Relaxed surfaces of ErBiO4 (P2/c)

Miller indices refer to the conventional cell with roughly a = 5.3 Å, b = 5.6 Å, c = 5.5 Å, beta = 95.5°. A slab's termination, or an adsorbate's site, needn't be the most stable one. Unless it was free, the lattice is the bulk crystal's, which may come from another functional.

A (111) slab (8 Bi, 8 Er and 32 O atoms), relaxed in r2SCAN:
48
Lattice="7.5347 0 0 3.7273 6.7297 0 0 0 28.937" pbc="T T F"
O 8.233 2.6 8.11
O 0.911 1.45 8.903
O 4.633 1.301 9.268
O 10.2 5.083 9.411
Er 6.584 0.483 9.933
Bi 4.431 3.998 9.899
Er 8.522 3.743 9.971
Bi 2.855 0.65 10.079
O 7.627 5.628 10.593
O 4.814 6.378 10.608
O 2.733 2.654 10.679
O 6.796 2.584 10.943
O 4.442 4.12 11.946
O 10.062 6.727 12.058
O 3.041 0.618 12.35
O 8.698 4.004 12.393
Bi 8.301 6.004 12.798
Er 4.655 6.093 12.926
Er 2.997 2.839 13.043
Bi 6.788 2.863 12.986
O 8.314 1.576 13.474
O 6.5 4.839 13.603
O 5.061 2.098 13.703
O 3.225 4.865 14.144
O 8.386 6.325 14.793
O 2.823 2.362 15.234
O 5.11 6.351 15.335
O 7.104 2.884 15.463
Er 4.887 1.621 15.894
Bi 1.095 1.597 15.951
Er 6.956 5.097 16.011
Bi 3.309 5.185 16.139
O 6.721 0.456 16.544
O 4.843 3.842 16.587
O 9.084 4.463 16.879
O 3.441 0.34 16.991
O 1.087 1.876 17.994
O 5.151 1.806 18.258
O 6.797 4.812 18.33
O 3.984 5.562 18.344
Bi 5.029 3.81 18.858
Bi 3.452 0.462 19.038
Er 6.896 0.717 18.966
Er 8.834 3.977 19.004
O 8.946 6.106 19.526
O 3.25 3.159 19.669
O 6.973 3.01 20.034
O 7.185 1.86 20.827

A (11-1) slab (8 Bi, 8 Er and 32 O atoms), relaxed in r2SCAN:
48
Lattice="7.3022 0 0 -3.4861 6.6798 0 0 0 26.7853" pbc="T T F"
O 0.824 3.862 7.583
O 2.975 1.05 7.798
O 4.648 3.667 7.868
O 6.266 0.647 8.142
Bi -0.751 4.767 8.576
Er 0.981 1.685 8.655
Bi 4.622 1.756 8.695
Er 2.831 5.072 8.719
O -2.353 6.046 8.804
O 0.806 5.77 9.517
O -0.768 2.983 9.623
O 2.577 3.022 9.677
O 4.551 1.541 10.774
O 0.809 1.356 10.922
O 3.028 5.473 10.902
O -1.105 5.093 11.384
Bi 2.699 2.646 11.701
Er 0.947 6.063 11.744
Er -0.962 2.831 11.854
Bi -2.685 6.234 11.926
O 1.095 3.805 12.19
O 4.289 3.516 12.639
O 2.713 0.818 12.687
O 6.172 0.692 12.81
O -2.686 5.967 13.976
O -0.803 3.143 14.146
O 0.773 5.841 14.099
O 2.391 2.854 14.596
Bi 6.171 0.425 14.859
Er 4.448 3.829 14.931
Er 2.539 0.596 15.041
Bi 0.787 4.013 15.084
O 4.591 1.566 15.402
O 0.458 1.187 15.883
O 2.677 5.303 15.864
O -1.065 5.118 16.011
O 0.909 3.638 17.108
O 4.255 3.676 17.162
O 2.68 0.89 17.268
O 5.839 0.613 17.981
Er 0.656 1.587 18.066
Bi -1.136 4.903 18.09
Er 2.505 4.974 18.131
Bi 4.237 1.893 18.209
O -2.779 6.012 18.644
O -1.162 2.992 18.918
O 0.511 5.609 18.987
O 2.662 2.797 19.202

A (110) slab (6 Bi, 6 Er and 24 O atoms), relaxed in r2SCAN with the first 14 atoms held:
36
Lattice="5.4297 0 0 0.2976 7.5288 0 0 0 26.5664" pbc="T T F"
O 2.442 0.658 11.406
O 5.493 4.479 11.4
Er 4.37 6.589 11.627
Bi 4.221 2.879 11.679
O 5.157 1.083 11.812
O 2.778 4.851 11.755
O 0.57 6.445 13.233
O 2.949 2.678 13.29
Er 1.357 0.939 13.418
Bi 1.506 4.649 13.366
O 0.234 3.05 13.645
O 3.285 6.871 13.639
O 5.195 0.895 15.16
O 2.442 4.603 15.166
O 0.526 0.661 7.669
O 0.339 4.488 7.947
Bi 4.766 6.526 7.859
O 3.279 1.006 8.168
Er 4.835 2.546 8.158
O 3.152 6.193 9.401
Bi 1.725 0.563 9.454
O 0.832 2.43 9.706
O 3.495 3.177 9.782
Er 1.619 4.537 9.762
O 0.443 6.638 9.788
Er 4.061 2.981 15.383
O 2.487 1.299 15.472
O 5.052 5.045 15.522
Bi 4.131 6.886 15.52
O 0.216 2.913 16.961
Er 1.236 4.88 16.965
O 2.7 6.624 16.99
Bi 1.141 1.018 17.058
O 5.54 6.932 17.377
O 2.861 3.329 17.517
O 2.715 2.152 18.201
